Relaxed structures from a DFT study of interstitial H in amorphous In-Ga-Zn oxide (In:Ga:Zn = 2:1:1)

They can include metastable forms and reference structures, such as a clean host or a free molecule. Learned potentials proposed many of the starting structures, and made any amorphous part.

A periodic cell (Ga18HIn36O99Zn18, charge +1), relaxed in HSE06:
172
Lattice="13.0108 0 0 0 13.0108 0 0 0 13.0108" pbc="T T T"
In 12.219 0.54 0.203
O 7.331 3.346 0.168
Zn 5.169 6.312 0.241
O 5.788 10.439 0.199
Zn 8.018 5.173 0.286
O 8.939 6.92 0.261
O 11.664 6.857 0.434
Zn 4.23 3.253 0.562
O 12.865 4.066 0.745
Zn 10.445 11.039 0.679
In 1.303 10.7 0.778
O 5.301 1.394 0.878
Ga 7.135 1.68 0.921
Ga 0.206 5.875 1.081
O 6.424 7.552 1.09
O 2.649 2.255 1.157
O 3.208 9.843 1.277
Zn 11.075 3.425 1.444
O 4.519 4.925 1.377
O 9.594 4.724 1.463
Zn 2.439 7.91 1.474
O 0.571 8.808 1.459
In 3.453 0.419 1.829
O 12.332 11.207 1.849
Zn 0.958 2.82 1.872
O 12.886 1.098 2.028
In 10.253 6.767 2.087
Zn 5.989 10.689 2.083
O 1.686 6.248 2.162
O 8.228 1.697 2.392
O 9.692 11.755 2.385
O 1.914 11.927 2.504
O 10.397 8.856 2.583
Zn 12.259 9.39 2.759
O 12.119 5.954 2.89
O 4.756 12.111 2.89
Ga 0.132 12.509 2.857
In 8.632 3.688 2.961
In 7 7.739 3.044
Ga 5.003 4.912 3.132
O 7.598 9.867 3.051
Zn 9.348 0.409 3.15
O 6.568 3.957 3.215
Ga 9.395 10.206 3.347
O 10.7 3.074 3.388
O 5.2 9.374 3.371
In 3.318 10.398 3.366
O 8.606 6.444 3.495
O 0.998 3.459 3.642
O 5.368 6.625 3.786
O 2.678 8.288 3.8
In 0.861 6.936 3.906
O 3.002 1.071 4.101
In 12.176 4.307 4.28
Ga 2.523 2.862 4.416
O 3.924 4.086 4.391
O 12.95 8.701 4.493
O 12.946 12.437 4.633
Ga 4.153 7.699 4.689
Ga 6.354 9.883 4.781
Zn 6.58 3.129 4.924
In 4.783 12.98 4.933
O 9.648 0.575 5.148
O 8.592 3.841 5.099
O 9.888 10.586 5.122
Ga 8.822 5.785 5.229
Zn 1.817 12.751 5.226
O 6.446 1.252 5.265
O 3.284 11.341 5.298
O 7.555 8.62 5.383
O 6.393 11.567 5.416
O 0.332 5.668 5.595
O 10.605 5.809 5.555
O 4.994 8.982 5.835
In 11.32 11.996 5.793
In 10.101 2.56 5.86
O 12.026 3.14 6.049
In 7.838 12.894 6.051
O 2.291 3.066 6.245
O 4.016 6.592 6.245
Ga 0.415 9.066 6.2
O 7.586 6.131 6.485
O 5.828 3.734 6.605
In 3.854 4.519 6.63
Ga 11.879 6.302 6.727
In 8.859 9.498 6.731
O 2.14 8.933 6.825
O 4.228 0.558 6.945
O 12.489 10.512 6.911
O 1.309 0.05 7.026
In 6.016 7.469 7.046
In 3.839 10.217 7.128
In 0.602 3.986 7.224
O 12.764 7.76 7.366
O 8.714 11.505 7.482
O 11.263 0.078 7.609
In 5.537 1.941 7.662
O 9.266 2.861 7.801
O 10.094 8.294 7.835
O 7.211 0.694 7.945
In 2.549 1.438 7.88
In 7.248 4.692 7.96
O 2.314 5.289 8.032
In 2.845 7.319 8.002
O 12.03 5.152 8.226
O 7.368 8.641 8.225
In 0.715 11.582 8.26
O 4.58 8.52 8.429
O 3.86 3.016 8.498
O 0.934 2.5 8.65
O 5.717 5.959 8.56
O 5.419 10.993 8.588
Ga 10.022 12.225 8.631
In 11.798 8.921 8.833
O 2.695 10.912 8.831
Zn 12.396 1.329 8.853
Zn 8.749 7.354 8.936
Ga 8.274 1.873 9.046
Zn 7.098 12.051 8.986
O 8.809 5.45 9.122
O 6.67 2.983 9.164
In 10.312 4.034 9.338
Ga 6.115 9.361 9.431
O 10.734 10.79 9.537
O 0.316 10.066 9.672
O 9.072 0.292 9.773
Ga 4.209 11.724 9.85
O 3.298 0.393 9.94
In 2.845 4.167 9.866
O 0.146 12.806 9.875
Zn 12.802 5.897 9.975
O 2.174 7.811 9.953
O 11.38 2.37 10.123
Ga 2.098 9.644 10.273
O 7.584 10.646 10.255
Zn 5.521 6.536 10.371
O 11.965 7.59 10.502
O 8.675 2.833 10.66
O 0.994 4.553 10.662
O 9.013 8 10.804
O 5.731 12.602 10.758
O 3.784 5.682 10.916
O 11.167 4.967 11.036
O 6.015 8.361 10.994
In 9.524 9.993 10.996
O 3.778 10.32 11.049
Zn 12.203 11.314 11.041
In 1.715 0.117 11.245
In 6.651 3.611 11.212
O 4.622 2.981 11.588
In 12.522 3.423 11.644
Ga 2.591 6.905 11.554
In 9.626 1.255 11.652
In 10.368 6.7 11.743
In 4.635 0.949 11.833
O 6.569 5.612 11.854
O 1.496 9.526 12.026
In 7.092 11.638 12.103
O 0.903 1.83 12.183
O 11.305 9.875 12.224
O 10.693 12.522 12.243
In 12.816 8.384 12.421
O 1.081 6.651 12.522
In 7.501 8.308 12.514
O 0.446 12.054 12.465
O 7.836 0.493 12.667
Ga 4.217 9.585 12.697
O 3.762 7.73 12.81
O 8.536 10.218 12.822
O 3.184 12.825 12.773
H 1.606 2.049 12.868
O 11.039 2.246 12.898

A periodic cell (Ga18HIn36O99Zn18, charge -1), relaxed in r2SCAN:
172
Lattice="13.0108 0 0 0 13.0108 0 0 0 13.0108" pbc="T T T"
In 12.285 0.504 0.19
O 7.318 3.371 0.163
Zn 5.185 6.367 0.227
O 5.742 10.467 0.207
Zn 8.06 5.156 0.279
O 8.931 6.911 0.282
O 11.658 6.87 0.46
Zn 4.353 3.249 0.634
O 12.856 4.08 0.721
Zn 10.479 11.115 0.66
O 5.383 1.36 0.832
In 1.259 10.812 0.77
Ga 7.206 1.669 0.871
Ga 0.195 5.857 1.084
O 6.413 7.609 1.116
O 3.155 9.876 1.297
O 9.659 4.698 1.439
O 4.578 4.98 1.359
Zn 11.129 3.329 1.477
Zn 2.362 8.004 1.507
Zn 1.099 2.824 1.623
O 0.456 8.985 1.577
O 12.304 11.642 1.578
O 2.974 2.452 1.748
In 3.493 0.447 1.89
O 12.937 1.278 1.996
O 1.697 6.299 2.118
In 10.281 6.748 2.12
Zn 5.963 10.658 2.088
O 9.621 11.745 2.334
O 8.256 1.709 2.367
O 10.373 8.833 2.645
O 1.873 11.967 2.552
In 8.641 3.713 2.945
O 12.141 5.899 2.9
O 4.767 12.084 2.911
Ga 0.107 12.693 2.868
Zn 12.229 9.465 3.007
Zn 9.369 0.411 3.115
Ga 5.015 4.923 3.124
In 7.036 7.716 3.074
O 7.556 9.865 3.053
O 6.56 3.923 3.195
Ga 9.366 10.219 3.342
O 10.68 3.025 3.42
O 5.14 9.355 3.383
In 3.266 10.419 3.388
O 1.036 3.531 3.504
O 8.61 6.354 3.494
O 5.389 6.621 3.818
O 2.643 8.281 3.822
In 0.904 6.812 3.936
H 11.866 10.767 4
O 3.056 1.047 4.177
Ga 2.552 2.868 4.252
In 12.23 4.205 4.264
O 3.928 4.126 4.38
O 12.889 8.449 4.62
O 12.951 12.893 4.643
Ga 4.151 7.716 4.68
Ga 6.326 9.856 4.773
Zn 6.592 3.083 4.897
In 4.783 12.949 4.971
O 9.639 0.56 5.085
O 8.576 3.818 5.099
O 9.597 10.685 5.155
Zn 1.811 12.837 5.213
O 6.464 1.213 5.272
Ga 8.838 5.742 5.25
O 7.496 8.529 5.348
O 3.241 11.338 5.322
O 6.355 11.514 5.477
O 0.347 5.588 5.647
O 10.62 5.785 5.561
In 11.393 11.886 5.604
In 10.105 2.51 5.826
O 4.974 8.983 5.859
In 7.888 12.802 6.008
O 12.031 3.091 6.072
O 2.287 3.03 6.159
O 4.013 6.584 6.244
Ga 0.436 8.975 6.248
O 7.627 6.123 6.522
O 5.84 3.715 6.573
In 3.84 4.488 6.599
Ga 11.883 6.279 6.744
In 8.8 9.451 6.733
O 2.16 8.913 6.86
O 12.504 10.457 6.874
O 1.327 0.024 7.031
O 4.243 0.474 7.005
In 5.999 7.431 7.042
In 3.834 10.236 7.146
In 0.626 3.969 7.217
O 11.248 0.019 7.476
O 12.811 7.689 7.462
O 8.636 11.445 7.548
In 5.551 1.908 7.629
O 9.207 2.902 7.767
O 10.093 8.233 7.798
O 7.235 0.675 7.909
In 2.549 1.437 7.855
In 7.274 4.641 7.951
O 2.327 5.262 8.047
In 2.851 7.296 8.043
O 12.015 5.126 8.249
O 7.36 8.622 8.227
In 0.695 11.56 8.245
O 3.867 3.014 8.467
O 4.594 8.497 8.458
O 5.721 5.913 8.567
O 5.405 10.994 8.603
Ga 10.037 12.196 8.552
O 0.922 2.483 8.655
Zn 12.354 1.315 8.757
Zn 8.743 7.341 8.948
In 11.777 8.89 8.857
O 2.684 10.92 8.853
Ga 8.273 1.853 9.026
Zn 7.112 12.03 8.953
O 6.643 2.946 9.163
O 8.783 5.45 9.186
In 10.315 4.037 9.323
Ga 6.105 9.363 9.441
O 10.724 10.757 9.49
O 9.105 0.277 9.713
O 0.3 10.06 9.696
O 0.099 12.837 9.789
O 3.297 0.439 9.943
In 2.889 4.149 9.907
Ga 4.183 11.751 9.857
Zn 12.816 5.891 9.998
O 2.162 7.832 9.975
O 11.334 2.331 10.062
Ga 2.067 9.67 10.324
O 7.556 10.64 10.263
Zn 5.525 6.546 10.36
O 11.963 7.574 10.53
O 8.666 2.832 10.636
O 1.016 4.564 10.666
O 9.02 8.016 10.805
O 5.716 12.623 10.753
O 3.789 5.728 10.921
O 11.18 4.939 11.047
O 6.004 8.358 11.001
In 9.519 10.037 11.012
Zn 12.179 11.371 10.989
O 3.752 10.361 11.077
In 1.652 0.342 11.21
In 6.655 3.637 11.191
In 9.698 1.248 11.577
O 4.588 3.039 11.604
In 12.532 3.364 11.63
Ga 2.576 6.934 11.581
In 4.612 0.979 11.831
In 10.366 6.68 11.751
O 6.591 5.647 11.851
O 1.531 9.46 12.098
In 7.068 11.657 12.11
O 10.727 12.488 12.123
O 0.746 1.831 12.25
O 11.286 9.885 12.237
O 0.525 12.013 12.279
O 1.059 6.678 12.544
In 7.505 8.312 12.516
In 12.785 8.423 12.492
O 7.901 0.492 12.62
Ga 4.17 9.605 12.719
O 3.76 7.752 12.833
O 8.51 10.231 12.839
O 3.118 12.975 12.839
O 10.984 2.203 12.928

A periodic cell (Ga18HIn36O99Zn18, charge -1), relaxed in HSE06:
172
Lattice="13.0108 0 0 0 13.0108 0 0 0 13.0108" pbc="T T T"
In 12.295 0.517 0.182
O 7.347 3.338 0.168
Zn 5.183 6.372 0.246
O 5.719 10.502 0.222
Zn 8.059 5.138 0.288
O 8.944 6.885 0.261
O 11.658 6.874 0.463
Zn 4.379 3.228 0.651
O 12.856 4.084 0.708
Zn 10.499 11.127 0.666
In 1.249 10.817 0.774
O 5.398 1.321 0.854
Ga 7.215 1.637 0.867
Ga 0.191 5.858 1.075
O 6.437 7.609 1.101
O 3.141 9.883 1.302
O 4.607 4.966 1.369
Zn 11.115 3.342 1.452
O 9.635 4.699 1.477
Zn 2.34 8.018 1.513
Zn 1.107 2.824 1.621
O 0.447 8.997 1.566
O 12.309 11.666 1.566
O 2.986 2.44 1.765
In 3.495 0.44 1.902
O 12.956 1.271 1.981
O 1.676 6.309 2.123
In 10.272 6.74 2.124
Zn 5.968 10.67 2.102
O 9.622 11.717 2.348
O 8.258 1.679 2.364
O 1.873 11.961 2.556
O 10.377 8.813 2.652
O 12.13 5.888 2.896
O 4.755 12.089 2.929
Ga 0.111 12.695 2.864
In 8.644 3.663 2.951
Zn 12.229 9.439 3.022
Zn 9.354 0.378 3.138
Ga 5.037 4.929 3.13
In 7.024 7.731 3.061
O 7.564 9.853 3.077
O 6.582 3.94 3.224
O 10.688 3.012 3.4
O 5.147 9.37 3.391
Ga 9.379 10.196 3.36
In 3.274 10.425 3.394
O 1.046 3.528 3.502
O 8.6 6.408 3.496
O 5.383 6.642 3.795
O 2.649 8.287 3.818
In 0.89 6.804 3.931
H 11.889 10.78 3.984
O 3.058 1.048 4.189
Ga 2.567 2.867 4.236
In 12.233 4.186 4.228
O 3.935 4.13 4.371
O 12.913 8.437 4.628
O 12.949 12.881 4.638
Ga 4.151 7.723 4.68
Ga 6.325 9.867 4.787
Zn 6.594 3.09 4.925
In 4.782 12.959 4.984
O 9.604 0.572 5.104
O 8.594 3.82 5.089
Ga 8.82 5.753 5.234
O 9.655 10.65 5.168
Zn 1.811 12.827 5.214
O 6.46 1.214 5.251
O 3.254 11.334 5.331
O 7.49 8.561 5.393
O 6.364 11.532 5.466
O 0.33 5.582 5.625
O 10.59 5.83 5.564
In 11.422 11.855 5.614
In 10.101 2.509 5.822
O 4.966 8.99 5.857
O 12.014 3.109 6.035
In 7.859 12.84 6.032
O 2.292 3.053 6.146
O 4.031 6.587 6.237
Ga 0.446 8.96 6.259
O 7.573 6.099 6.479
O 5.812 3.711 6.595
In 3.832 4.502 6.569
Ga 11.876 6.274 6.724
In 8.8 9.477 6.747
O 2.167 8.886 6.866
O 12.552 10.462 6.868
O 1.353 0.014 7.041
O 4.245 0.528 7.001
In 6.011 7.455 7.033
In 0.611 3.967 7.172
In 3.824 10.222 7.152
O 12.775 7.692 7.456
O 8.623 11.469 7.539
O 11.263 12.99 7.474
In 5.528 1.939 7.685
In 2.539 1.457 7.834
O 9.242 2.868 7.764
O 10.085 8.289 7.827
O 7.205 0.695 7.93
In 7.237 4.676 7.956
O 2.325 5.284 8.011
In 2.886 7.298 8.047
O 12.011 5.116 8.221
O 7.361 8.621 8.233
In 0.705 11.565 8.254
O 4.6 8.509 8.447
O 3.835 3.02 8.497
Ga 10.035 12.191 8.55
O 0.909 2.497 8.604
O 5.717 5.954 8.566
O 5.397 10.991 8.615
Zn 12.359 1.313 8.771
In 11.78 8.895 8.867
O 2.683 10.904 8.854
Ga 8.281 1.861 9.018
Zn 8.754 7.349 8.95
Zn 7.101 12.033 8.959
O 8.796 5.446 9.122
O 6.658 2.984 9.162
In 10.312 4.035 9.3
Ga 6.112 9.36 9.44
O 10.717 10.76 9.502
O 9.116 0.285 9.699
O 0.298 10.061 9.69
O 0.118 12.839 9.791
In 2.828 4.195 9.854
Ga 4.176 11.74 9.868
O 3.296 0.42 9.965
O 11.333 2.351 10.05
Zn 12.783 5.886 9.966
O 2.184 7.835 9.973
Ga 2.062 9.665 10.327
O 7.565 10.641 10.259
Zn 5.517 6.528 10.378
O 11.966 7.578 10.533
O 8.658 2.811 10.637
O 0.983 4.564 10.648
O 9.041 8.007 10.808
O 5.708 12.604 10.773
O 3.76 5.713 10.912
O 11.157 4.942 11.029
O 6.027 8.348 10.994
In 9.52 10.025 11.011
Zn 12.183 11.375 10.995
O 3.739 10.358 11.088
In 1.661 0.343 11.222
In 6.665 3.609 11.212
In 9.689 1.236 11.576
O 4.654 2.99 11.648
In 12.513 3.366 11.618
Ga 2.577 6.944 11.585
In 10.386 6.683 11.755
In 4.622 0.949 11.859
O 6.585 5.617 11.853
O 1.514 9.466 12.096
In 7.065 11.631 12.106
O 10.739 12.502 12.132
O 0.727 1.834 12.217
O 11.283 9.885 12.234
O 0.534 12.021 12.284
In 7.525 8.279 12.497
In 12.783 8.428 12.498
O 7.906 0.459 12.617
O 1.063 6.693 12.551
Ga 4.163 9.617 12.733
O 3.764 7.759 12.829
O 8.49 10.198 12.815
O 10.98 2.203 12.909
O 3.111 12.996 12.858

A periodic cell (Ga18HIn36O99Zn18, charge -1), relaxed in r2SCAN:
172
Lattice="13.0108 0 0 0 13.0108 0 0 0 13.0108" pbc="T T T"
In 12.329 0.562 0.224
Zn 5.183 6.317 0.239
O 5.796 10.409 0.202
O 7.363 3.328 0.271
Zn 8.035 5.155 0.341
O 8.909 6.918 0.303
O 11.655 6.859 0.444
Zn 4.428 3.167 0.747
O 12.885 4.081 0.749
Zn 10.515 11.096 0.691
In 1.328 10.726 0.775
O 5.436 1.304 0.931
Ga 7.274 1.605 0.995
Ga 0.211 5.874 1.101
O 6.377 7.598 1.11
O 3.235 9.76 1.248
O 4.588 4.944 1.388
Zn 2.426 7.884 1.392
Zn 11.122 3.434 1.471
O 9.632 4.729 1.49
O 0.572 8.8 1.465
Zn 1.109 2.766 1.628
In 3.468 0.388 1.935
O 3.013 2.433 1.909
O 12.386 11.216 1.854
O 0.231 1.009 1.978
In 10.26 6.771 2.124
Zn 5.986 10.664 2.09
O 1.718 6.251 2.154
O 9.592 11.76 2.268
O 8.418 1.593 2.434
O 1.977 11.855 2.495
O 10.383 8.859 2.618
Zn 12.245 9.417 2.737
O 12.141 5.961 2.895
O 4.802 12.047 2.937
In 8.661 3.618 2.961
Ga 0.082 12.507 3.022
Ga 5.047 4.894 3.143
In 7.007 7.739 3.06
O 7.566 9.876 3.072
Zn 9.845 0.469 3.205
O 6.576 3.861 3.207
Ga 9.372 10.269 3.302
O 10.725 3.047 3.39
O 5.183 9.303 3.391
In 3.301 10.348 3.354
O 0.986 3.448 3.494
O 8.587 6.418 3.496
O 5.415 6.583 3.848
In 0.87 6.955 3.901
O 2.664 8.269 3.853
O 11.608 0.029 4.014
O 3.006 0.968 4.223
Ga 2.562 2.822 4.156
In 12.234 4.249 4.247
O 3.946 4.073 4.374
O 12.918 8.716 4.476
H 0.592 11.785 4.526
Ga 4.174 7.69 4.688
Ga 6.343 9.858 4.792
Zn 6.584 3.116 4.952
In 4.766 12.923 4.991
O 8.574 3.85 5.106
O 9.771 10.618 5.115
Ga 8.804 5.781 5.235
Zn 1.854 12.631 5.159
O 9.476 0.677 5.329
O 3.33 11.271 5.327
O 6.332 1.271 5.402
O 7.53 8.561 5.381
O 10.59 5.833 5.537
O 6.359 11.516 5.505
O 0.319 5.675 5.595
In 11.202 12.097 5.762
In 10.067 2.583 5.931
O 4.995 8.958 5.867
O 2.24 3.05 6.095
O 12.004 3.149 6.069
In 7.773 12.883 6.105
O 3.996 6.577 6.249
Ga 0.391 9.122 6.174
O 7.621 6.122 6.546
O 5.825 3.74 6.623
In 3.813 4.482 6.552
Ga 11.85 6.331 6.714
In 8.835 9.495 6.722
O 2.104 8.975 6.846
O 12.455 10.602 6.816
O 1.186 0.067 6.882
O 4.186 0.443 7.048
In 6.011 7.44 7.061
In 0.594 4.021 7.174
In 3.852 10.222 7.16
O 12.746 7.799 7.341
O 8.694 11.485 7.537
O 11.249 0.118 7.639
In 2.471 1.472 7.687
In 5.5 1.911 7.664
O 9.147 2.941 7.849
O 10.073 8.271 7.836
O 7.171 0.675 8.019
In 7.26 4.65 8
O 2.267 5.28 7.987
In 2.808 7.318 7.984
O 11.992 5.184 8.225
O 7.349 8.648 8.24
In 0.696 11.621 8.227
O 3.807 3.011 8.414
O 4.556 8.508 8.457
O 0.929 2.527 8.626
O 5.737 5.952 8.588
O 5.412 10.992 8.624
Ga 10.014 12.235 8.644
In 11.775 8.923 8.842
O 2.68 10.962 8.837
Zn 12.381 1.355 8.865
Zn 8.716 7.363 8.953
Zn 7.098 12.036 9.046
Ga 8.22 1.871 9.107
O 6.602 2.958 9.228
O 8.774 5.478 9.225
In 10.284 4.053 9.375
Ga 6.087 9.356 9.455
O 10.744 10.798 9.542
O 0.307 10.083 9.64
O 9.068 0.296 9.799
In 2.786 4.131 9.807
O 0.176 12.853 9.84
O 2.128 7.817 9.932
Ga 4.189 11.765 9.868
O 3.34 0.439 10.022
Zn 12.77 5.908 9.969
O 11.331 2.362 10.126
Ga 2.083 9.668 10.271
O 7.585 10.617 10.286
Zn 5.515 6.511 10.391
O 11.939 7.591 10.509
O 0.974 4.595 10.644
O 8.662 2.847 10.703
O 3.761 5.654 10.835
O 8.997 8.005 10.824
O 5.759 12.585 10.787
O 5.977 8.348 11.017
In 9.545 10.003 11.028
O 3.779 10.327 11.047
Zn 12.229 11.37 11.032
O 11.176 4.956 11.069
In 1.704 0.32 11.292
In 6.657 3.591 11.292
Ga 2.568 6.866 11.505
In 9.698 1.262 11.657
O 4.649 2.985 11.73
In 12.546 3.398 11.662
In 10.338 6.683 11.767
In 4.683 0.936 11.894
O 6.577 5.614 11.89
O 1.513 9.491 12.025
In 7.121 11.64 12.146
O 11.322 9.894 12.242
O 10.788 12.527 12.212
O 0.782 1.867 12.264
In 12.81 8.389 12.432
O 0.512 12.027 12.396
O 1.088 6.651 12.535
In 7.487 8.323 12.533
O 7.907 0.494 12.646
O 3.771 7.676 12.747
Ga 4.242 9.53 12.664
O 8.545 10.203 12.852
O 3.158 12.966 12.881
O 11.015 2.233 12.982

A periodic cell (Ga18HIn36O99Zn18, charge -1), relaxed in HSE06:
172
Lattice="13.0108 0 0 0 13.0108 0 0 0 13.0108" pbc="T T T"
In 12.329 0.587 0.199
Zn 5.182 6.311 0.247
O 5.77 10.441 0.226
O 7.391 3.292 0.27
Zn 8.036 5.132 0.345
O 8.923 6.89 0.282
O 11.659 6.865 0.444
O 12.881 4.087 0.728
Zn 10.538 11.099 0.703
Zn 4.452 3.139 0.772
In 1.32 10.733 0.784
O 5.447 1.272 0.966
Ga 7.279 1.577 1.002
Ga 0.204 5.874 1.102
O 6.395 7.595 1.089
Zn 2.392 7.881 1.35
O 3.217 9.751 1.255
Zn 11.105 3.448 1.438
O 4.619 4.925 1.396
O 9.609 4.733 1.522
O 0.559 8.813 1.452
Zn 1.1 2.756 1.619
O 3.014 2.42 1.944
O 12.386 11.21 1.863
In 3.47 0.374 1.963
O 0.206 1.002 1.962
In 10.251 6.768 2.128
Zn 5.987 10.672 2.112
O 1.697 6.264 2.162
O 9.59 11.725 2.284
O 8.419 1.574 2.441
O 1.977 11.845 2.504
O 10.387 8.844 2.628
Zn 12.245 9.411 2.747
O 12.131 5.96 2.887
In 8.675 3.581 2.971
In 6.988 7.752 3.038
O 4.79 12.042 2.963
Ga 0.063 12.51 3.016
Ga 5.076 4.9 3.147
O 7.567 9.859 3.096
Zn 9.829 0.429 3.225
O 6.606 3.879 3.231
Ga 9.376 10.242 3.325
O 10.743 3.048 3.356
O 5.187 9.311 3.407
In 3.3 10.341 3.362
O 0.992 3.448 3.477
O 8.573 6.468 3.491
O 5.407 6.602 3.825
In 0.864 6.965 3.897
O 2.665 8.276 3.877
O 11.602 0.012 4.03
Ga 2.588 2.826 4.096
O 3.019 0.969 4.237
In 12.241 4.238 4.208
O 3.963 4.075 4.357
O 12.938 8.719 4.482
H 0.585 11.785 4.515
Ga 4.176 7.695 4.694
Ga 6.344 9.86 4.812
Zn 6.594 3.109 4.969
In 4.774 12.923 5.006
O 8.601 3.853 5.098
O 9.798 10.605 5.131
Ga 8.784 5.796 5.216
Zn 1.867 12.612 5.155
O 3.346 11.263 5.343
O 9.467 0.68 5.35
O 6.341 1.26 5.389
O 7.533 8.591 5.43
O 10.554 5.907 5.533
O 6.372 11.526 5.502
O 0.294 5.684 5.567
In 11.214 12.086 5.773
In 10.064 2.578 5.938
O 4.994 8.956 5.875
O 11.98 3.185 6.035
O 2.232 3.095 6.051
In 7.763 12.899 6.127
O 4.011 6.575 6.246
Ga 0.399 9.124 6.182
In 3.811 4.492 6.517
O 7.561 6.092 6.498
O 5.803 3.725 6.634
Ga 11.836 6.346 6.69
In 8.839 9.518 6.742
O 12.498 10.623 6.811
O 1.201 0.061 6.88
O 2.107 8.96 6.861
O 4.177 0.495 7.038
In 0.574 4.049 7.126
In 6.024 7.455 7.059
In 3.847 10.207 7.172
O 12.713 7.816 7.33
O 8.691 11.501 7.543
O 11.256 0.097 7.64
In 2.448 1.531 7.58
In 5.481 1.928 7.706
O 9.165 2.918 7.849
O 2.254 5.304 7.945
O 10.07 8.329 7.873
O 7.148 0.686 8.036
In 7.23 4.667 7.995
In 2.834 7.321 7.984
O 11.983 5.192 8.192
O 7.351 8.64 8.25
In 0.719 11.634 8.237
O 3.774 3.021 8.409
O 4.56 8.512 8.452
O 0.921 2.556 8.558
O 5.74 5.977 8.584
O 5.41 10.984 8.645
Ga 10.016 12.234 8.651
O 2.687 10.952 8.847
Zn 12.398 1.36 8.866
In 11.785 8.933 8.853
Zn 8.729 7.367 8.959
Ga 8.222 1.875 9.101
Zn 7.09 12.04 9.066
O 6.609 2.981 9.226
O 8.781 5.47 9.16
In 10.274 4.053 9.358
Ga 6.098 9.348 9.459
O 0.311 10.091 9.631
O 10.744 10.807 9.562
In 2.724 4.163 9.743
O 9.074 0.306 9.794
O 0.202 12.863 9.842
Zn 12.738 5.907 9.933
O 2.145 7.819 9.929
Ga 4.195 11.743 9.897
O 3.368 0.404 10.101
O 11.342 2.393 10.098
Ga 2.082 9.663 10.276
O 7.6 10.613 10.29
Zn 5.508 6.488 10.398
O 11.952 7.601 10.513
O 0.948 4.606 10.628
O 8.653 2.826 10.705
O 3.733 5.631 10.81
O 9.026 7.995 10.827
O 5.771 12.56 10.82
O 11.155 4.965 11.047
O 6.005 8.33 11.009
In 9.549 9.992 11.03
Zn 12.238 11.371 11.038
O 3.778 10.308 11.063
In 1.712 0.322 11.313
In 6.662 3.56 11.308
Ga 2.571 6.861 11.496
In 12.53 3.406 11.642
In 9.672 1.246 11.667
O 4.705 2.928 11.776
In 10.362 6.69 11.772
In 4.689 0.893 11.931
O 6.569 5.579 11.89
O 1.494 9.511 12.023
O 0.768 1.876 12.239
O 11.32 9.894 12.24
In 7.125 11.605 12.154
O 10.791 12.54 12.229
In 12.812 8.396 12.435
O 0.513 12.04 12.409
In 7.509 8.283 12.511
O 1.109 6.675 12.555
O 7.913 0.453 12.666
O 3.778 7.674 12.733
Ga 4.239 9.533 12.686
O 8.528 10.161 12.836
O 11.006 2.242 12.946
O 3.144 12.985 12.924
